Relaxed structures: Fm-3m Ag(111) on Pbcn V2C(110)

10 cells of Ag(111) on 2 of V2C(110), with [1-21] along [001]; the film is strained by +1.1% and −0.1% in the plane and −0.2% along its normal. The learned potential PET-MAD placed the film on the substrate, for up to three pairs of terminations. DFT then relaxed up to 6 Å on each side of the interface, with the rest of the substrate held and the rest of the film rigid, and the same atoms of each slab alone.

The interface (Ag50C32V64), relaxed in r2SCAN+rVV10:
146
Lattice="4.997 0 0 0 14.5876 0 0 0 38.4" pbc="T T F"
C 3.866 1.884 7.063
C 3.63 5.527 7.062
C 3.866 9.178 7.063
C 3.63 12.821 7.062
V 4.492 0.021 7.183
V 3.002 3.667 7.182
V 4.492 7.314 7.183
V 3.002 10.961 7.182
C 1.235 0.598 7.845
C 1.265 4.245 7.846
C 1.235 7.892 7.845
C 1.265 11.539 7.846
V 0.46 2.433 8.014
V 2.04 6.079 8.015
V 0.46 9.726 8.014
V 2.04 13.373 8.015
V 2.886 1.327 8.72
V 4.612 4.973 8.72
V 2.886 8.62 8.72
V 4.612 12.267 8.72
V 0.358 0.169 9.689
V 2.143 3.816 9.689
V 0.358 7.463 9.689
V 2.143 11.109 9.689
C 3.733 0.919 10.546
V 4.634 2.741 10.498
C 3.764 4.566 10.546
V 2.863 6.388 10.496
C 3.733 8.213 10.546
V 4.634 10.035 10.498
C 3.764 11.86 10.546
V 2.863 13.682 10.496
C 1.256 3.413 11.445
C 1.243 7.06 11.446
C 1.256 10.707 11.445
C 1.243 14.354 11.446
V 2.118 1.576 11.483
V 0.382 5.222 11.481
V 2.118 8.87 11.483
V 0.382 12.516 11.481
V 4.618 0.532 12.316
V 2.877 4.179 12.316
V 4.618 7.826 12.316
V 2.877 11.473 12.316
V 0.379 2.932 13.202
V 2.12 6.579 13.202
V 0.379 10.226 13.202
V 2.12 13.873 13.202
V 2.877 1.877 14.03
V 4.618 5.524 14.03
V 2.877 9.171 14.03
V 4.618 12.818 14.03
C 3.748 0.041 14.087
C 3.748 3.687 14.087
C 3.748 7.334 14.087
C 3.748 10.981 14.087
V 0.377 0.719 15.009
C 1.253 2.556 14.975
V 2.12 4.369 15.008
C 1.246 6.208 14.961
V 0.375 8.02 15.01
C 1.251 9.857 14.96
V 2.125 11.666 15.009
C 1.248 13.5 14.976
V 4.617 3.309 15.863
V 2.87 6.966 15.853
V 4.625 10.61 15.857
V 2.88 14.248 15.873
V 0.368 5.717 16.722
V 2.11 9.359 16.723
V 2.077 2.048 16.766
V 0.425 12.99 16.765
V 4.632 1.027 17.591
C 3.709 2.848 17.609
V 2.84 4.684 17.557
C 3.751 6.505 17.61
V 4.631 8.327 17.556
C 3.749 10.131 17.596
V 2.87 11.959 17.603
C 3.772 13.767 17.611
C 1.191 5.369 18.483
C 1.268 9.011 18.482
C 1.26 1.706 18.599
V 0.331 3.526 18.622
V 2.122 7.165 18.604
C 1.252 12.652 18.574
V 0.347 10.805 18.672
V 2.184 14.468 18.692
V 2.899 9.701 19.32
V 2.844 2.544 19.372
V 4.621 6.167 19.355
V 4.62 13.381 19.357
V 4.885 1.145 19.937
V 2.406 4.955 19.943
V 2.427 11.995 20.01
V 0.303 8.506 20.088
Ag 3.167 7.64 21.348
Ag 0.907 3.475 21.609
Ag 4.114 10.656 21.626
Ag 3.453 13.954 21.765
Ag 0.847 6.41 21.911
Ag 3.437 2.189 22.041
Ag 1.612 9.821 21.997
Ag 0.906 12.6 22.051
Ag 1.067 0.709 22.166
Ag 3.575 4.954 22.187
Ag 0.323 8.058 24.13
Ag 2.829 12.332 24.137
Ag 0.245 2.227 24.315
Ag 2.787 6.609 24.254
Ag 2.889 9.449 24.342
Ag 0.329 10.913 24.313
Ag 2.795 0.663 24.365
Ag 2.721 3.604 24.38
Ag 0.318 5.105 24.359
Ag 0.255 13.841 24.407
Ag 4.486 0.712 26.652
Ag 1.987 2.171 26.652
Ag 4.486 3.629 26.652
Ag 1.987 5.088 26.652
Ag 4.486 6.547 26.652
Ag 1.987 8.006 26.652
Ag 4.486 9.464 26.652
Ag 1.987 10.923 26.652
Ag 4.486 12.382 26.652
Ag 1.987 13.841 26.652
Ag 1.16 0.708 28.994
Ag 3.658 2.167 28.994
Ag 1.16 3.626 28.994
Ag 3.658 5.085 28.994
Ag 1.16 6.543 28.994
Ag 3.658 8.002 28.994
Ag 1.16 9.461 28.994
Ag 3.658 10.92 28.994
Ag 1.16 12.379 28.994
Ag 3.658 13.837 28.994
Ag 2.829 0.711 31.345
Ag 0.33 2.17 31.345
Ag 2.829 3.629 31.345
Ag 0.33 5.088 31.345
Ag 2.829 6.546 31.345
Ag 0.33 8.005 31.345
Ag 2.829 9.464 31.345
Ag 0.33 10.923 31.345
Ag 2.829 12.381 31.345
Ag 0.33 13.84 31.345

The strained slab of Fm-3m Ag(111) alone (Ag50), relaxed in r2SCAN+rVV10:
50
Lattice="4.997 0 0 0 14.5876 0 0 0 22.4" pbc="T T F"
Ag 3.602 2.119 6.55
Ag 3.603 5.037 6.55
Ag 1.104 6.496 6.55
Ag 1.103 0.66 6.55
Ag 1.104 3.578 6.55
Ag 3.601 7.953 6.551
Ag 1.102 9.413 6.55
Ag 3.601 10.872 6.551
Ag 1.103 12.33 6.55
Ag 3.601 13.789 6.55
Ag 2.791 0.66 8.872
Ag 0.292 2.119 8.872
Ag 2.791 3.577 8.872
Ag 0.292 5.036 8.872
Ag 2.791 6.494 8.872
Ag 0.292 7.953 8.872
Ag 2.79 9.412 8.872
Ag 0.292 10.871 8.872
Ag 2.79 12.33 8.873
Ag 0.292 13.789 8.872
Ag 4.476 0.659 11.199
Ag 1.977 2.118 11.199
Ag 4.476 3.577 11.199
Ag 1.977 5.036 11.199
Ag 4.476 6.494 11.199
Ag 1.977 7.953 11.199
Ag 4.476 9.412 11.199
Ag 1.977 10.871 11.199
Ag 4.476 12.329 11.199
Ag 1.977 13.788 11.199
Ag 1.15 0.656 13.541
Ag 3.649 2.115 13.541
Ag 1.15 3.574 13.541
Ag 3.649 5.032 13.541
Ag 1.15 6.491 13.541
Ag 3.649 7.95 13.541
Ag 1.15 9.409 13.541
Ag 3.649 10.867 13.541
Ag 1.15 12.326 13.541
Ag 3.649 13.785 13.541
Ag 2.819 0.659 15.891
Ag 0.321 2.118 15.891
Ag 2.819 3.576 15.891
Ag 0.321 5.035 15.891
Ag 2.819 6.494 15.891
Ag 0.321 7.953 15.891
Ag 2.819 9.411 15.891
Ag 0.321 10.87 15.891
Ag 2.819 12.329 15.891
Ag 0.321 13.788 15.891

The interface (Ag50C32V64), relaxed in r2SCAN+rVV10:
146
Lattice="4.997 0 0 0 14.5876 0 0 0 38.4" pbc="T T F"
V 2.119 1.084 6.994
V 0.383 4.744 6.994
V 2.119 8.378 6.994
V 0.383 12.037 6.994
C 3.785 1.781 7.543
C 3.711 5.429 7.545
C 3.785 9.075 7.543
C 3.711 12.723 7.545
V 2.959 3.584 7.825
V 4.543 7.229 7.83
V 2.959 10.878 7.825
V 4.543 14.523 7.83
V 0.412 2.427 8.535
V 2.09 6.074 8.538
V 0.412 9.72 8.535
V 2.09 13.367 8.538
C 1.257 0.61 8.638
C 1.245 4.255 8.634
C 1.257 7.903 8.638
C 1.245 11.549 8.634
V 2.92 1.356 9.485
V 4.579 5.002 9.485
V 2.92 8.65 9.485
V 4.579 12.296 9.485
V 0.382 0.175 10.372
V 2.118 3.822 10.37
V 0.382 7.469 10.372
V 2.118 11.116 10.37
V 4.625 2.754 11.204
V 2.871 6.401 11.205
V 4.625 10.048 11.204
V 2.871 13.695 11.205
C 3.748 0.918 11.255
C 3.748 4.566 11.255
C 3.748 8.212 11.255
C 3.748 11.86 11.255
C 1.249 3.424 12.133
C 1.249 7.07 12.133
C 1.249 10.717 12.133
C 1.249 14.364 12.133
V 2.12 1.587 12.19
V 0.379 5.233 12.19
V 2.12 8.88 12.19
V 0.379 12.527 12.19
V 4.618 0.532 13.017
V 2.877 4.179 13.017
V 4.618 7.826 13.017
V 2.877 11.473 13.017
V 0.379 2.932 13.904
V 2.12 6.579 13.904
V 0.379 10.226 13.904
V 2.12 13.873 13.904
V 2.877 1.877 14.732
V 4.618 5.524 14.732
V 2.877 9.171 14.732
V 4.618 12.818 14.732
C 3.748 0.041 14.788
C 3.748 3.687 14.788
C 3.748 7.334 14.788
C 3.748 10.981 14.788
V 0.371 0.725 15.725
C 1.262 2.556 15.669
V 2.128 4.368 15.728
C 1.24 6.204 15.668
V 0.368 8.015 15.734
C 1.256 9.852 15.668
V 2.131 11.666 15.735
C 1.245 13.503 15.666
V 4.636 3.3 16.558
V 2.863 6.946 16.562
V 4.631 10.599 16.564
V 2.866 14.253 16.569
V 2.142 2.071 17.424
V 0.365 5.726 17.42
V 2.124 9.374 17.424
V 0.369 13.041 17.422
C 3.775 2.853 18.285
V 2.836 4.683 18.31
C 3.734 6.493 18.302
V 4.627 8.334 18.319
C 3.753 10.149 18.31
V 2.868 11.997 18.326
C 3.74 13.822 18.308
V 4.69 1.047 18.363
V 0.394 3.518 19.24
V 2.089 7.139 19.215
V 0.432 10.814 19.16
C 1.282 1.731 19.333
C 1.254 5.335 19.317
C 1.216 8.964 19.312
C 1.278 12.641 19.284
V 2.119 14.467 19.29
V 4.666 13.361 19.946
V 2.903 2.502 19.959
V 4.591 6.007 19.962
V 2.831 9.694 19.954
Ag 0.914 8.151 21.668
Ag 3.628 0.656 21.834
Ag 1.425 5.058 21.801
Ag 1.069 2.176 21.943
Ag 3.92 3.935 21.946
Ag 1.069 11.035 21.94
Ag 3.393 6.922 22.065
Ag 3.562 12.372 22.087
Ag 1.181 13.928 22.114
Ag 3.618 9.636 22.36
Ag 2.906 2.295 24.209
Ag 0.396 6.637 24.157
Ag 0.429 3.746 24.346
Ag 2.898 5.193 24.34
Ag 0.364 0.85 24.366
Ag 0.435 9.534 24.39
Ag 0.34 12.49 24.377
Ag 2.878 13.99 24.387
Ag 2.855 8.095 24.49
Ag 2.807 11.089 24.475
Ag 2.063 0.831 26.706
Ag 4.561 2.29 26.706
Ag 2.063 3.748 26.706
Ag 4.561 5.207 26.706
Ag 2.063 6.666 26.706
Ag 4.561 8.125 26.706
Ag 2.063 9.583 26.706
Ag 4.561 11.042 26.706
Ag 2.063 12.501 26.706
Ag 4.561 13.96 26.706
Ag 3.734 0.827 29.048
Ag 1.236 2.286 29.048
Ag 3.734 3.745 29.048
Ag 1.236 5.204 29.048
Ag 3.734 6.662 29.048
Ag 1.236 8.121 29.048
Ag 3.734 9.58 29.048
Ag 1.236 11.039 29.048
Ag 3.734 12.498 29.048
Ag 1.236 13.956 29.048
Ag 0.406 0.83 31.399
Ag 2.905 2.289 31.399
Ag 0.406 3.748 31.399
Ag 2.905 5.207 31.399
Ag 0.406 6.665 31.399
Ag 2.905 8.124 31.399
Ag 0.406 9.583 31.399
Ag 2.905 11.042 31.399
Ag 0.406 12.5 31.399
Ag 2.905 13.959 31.399

The interface (Ag50C32V64), relaxed in r2SCAN+rVV10:
146
Lattice="4.997 0 0 0 14.5876 0 0 0 38.4" pbc="T T F"
V 0.065 2.367 6.992
V 2.433 6.012 6.991
V 0.065 9.661 6.992
V 2.433 13.306 6.991
V 2.068 0.983 7.702
V 0.432 4.63 7.702
V 2.068 8.277 7.702
V 0.432 11.924 7.702
C 3.742 1.765 8.356
V 2.838 3.602 8.367
C 3.756 5.414 8.355
V 4.665 7.248 8.367
C 3.742 9.059 8.356
V 2.838 10.896 8.367
C 3.756 12.708 8.355
V 4.665 14.541 8.367
C 1.259 0.63 9.434
V 0.37 2.442 9.392
C 1.244 4.274 9.432
V 2.13 6.09 9.392
C 1.259 7.923 9.434
V 0.37 9.736 9.392
C 1.244 11.568 9.432
V 2.13 13.383 9.392
V 2.92 1.405 10.228
V 4.579 5.049 10.226
V 2.92 8.699 10.228
V 4.579 12.342 10.226
V 0.363 0.157 11.143
V 2.137 3.804 11.144
V 0.363 7.451 11.143
V 2.137 11.098 11.144
C 3.743 0.923 12.012
V 4.62 2.755 11.987
C 3.753 4.571 12.011
V 2.876 6.402 11.987
C 3.743 8.216 12.012
V 4.62 10.049 11.987
C 3.753 11.864 12.011
V 2.876 13.696 11.987
C 1.249 3.424 12.895
C 1.249 7.07 12.895
C 1.249 10.717 12.895
C 1.249 14.364 12.895
V 2.12 1.587 12.952
V 0.379 5.233 12.952
V 2.12 8.88 12.952
V 0.379 12.527 12.952
V 4.618 0.532 13.78
V 2.877 4.179 13.78
V 4.618 7.826 13.78
V 2.877 11.473 13.78
V 0.379 2.932 14.666
V 2.12 6.579 14.666
V 0.379 10.226 14.666
V 2.12 13.873 14.666
V 2.878 1.884 15.504
C 3.751 3.692 15.55
V 4.617 5.531 15.493
C 3.742 7.339 15.547
V 2.878 9.181 15.491
V 4.621 12.828 15.502
C 3.747 0.046 15.557
C 3.753 10.989 15.552
C 1.262 2.556 16.45
C 1.238 6.203 16.438
C 1.26 9.849 16.436
C 1.241 13.496 16.45
V 0.369 0.727 16.507
V 2.135 4.373 16.494
V 0.362 8.02 16.487
V 2.137 11.667 16.503
V 4.641 3.322 17.303
V 2.85 6.972 17.3
V 4.651 10.62 17.305
V 2.85 14.264 17.312
V 2.102 2.151 18.302
V 0.36 5.786 18.256
V 2.142 9.423 18.25
V 0.395 13.081 18.293
V 4.534 1.049 19.019
V 2.957 4.695 19.01
V 4.534 8.328 18.999
V 2.98 11.975 19.023
C 3.723 2.844 19.136
C 3.758 6.489 19.153
C 3.738 10.122 19.163
C 3.778 13.779 19.159
V 0.493 10.771 19.74
V 0.448 3.504 19.782
V 2.026 7.136 19.78
V 2.036 14.44 19.759
C 1.342 5.269 19.905
C 1.152 8.894 19.886
C 1.112 1.62 20.012
C 1.385 12.536 19.958
Ag 3.905 13.071 21.781
Ag 3.861 1.339 21.911
Ag 3.868 7.194 21.944
Ag 3.802 10.158 21.922
Ag 3.853 4.248 22.022
Ag 1.356 5.639 22.09
Ag 1.318 8.704 22.067
Ag 1.401 11.703 22.111
Ag 1.394 2.73 22.174
Ag 1.332 14.523 22.284
Ag 3.094 8.665 24.331
Ag 3.1 11.576 24.344
Ag 3.139 14.477 24.346
Ag 3.096 2.815 24.384
Ag 0.576 4.277 24.405
Ag 3.091 5.759 24.363
Ag 0.585 7.198 24.358
Ag 0.581 10.13 24.357
Ag 0.563 13.021 24.449
Ag 0.561 1.377 24.484
Ag 2.28 1.365 26.724
Ag 4.778 2.824 26.724
Ag 2.28 4.283 26.724
Ag 4.778 5.742 26.724
Ag 2.28 7.2 26.724
Ag 4.778 8.659 26.724
Ag 2.28 10.118 26.724
Ag 4.778 11.577 26.724
Ag 2.28 13.036 26.724
Ag 4.778 14.494 26.724
Ag 3.951 1.362 29.066
Ag 1.452 2.821 29.066
Ag 3.951 4.279 29.066
Ag 1.452 5.738 29.066
Ag 3.951 7.197 29.066
Ag 1.452 8.656 29.066
Ag 3.951 10.114 29.066
Ag 1.452 11.573 29.066
Ag 3.951 13.032 29.066
Ag 1.452 14.491 29.066
Ag 0.623 1.365 31.416
Ag 3.121 2.824 31.416
Ag 0.623 4.282 31.416
Ag 3.121 5.741 31.416
Ag 0.623 7.2 31.416
Ag 3.121 8.659 31.416
Ag 0.623 10.117 31.416
Ag 3.121 11.576 31.416
Ag 0.623 13.035 31.416
Ag 3.121 14.494 31.416
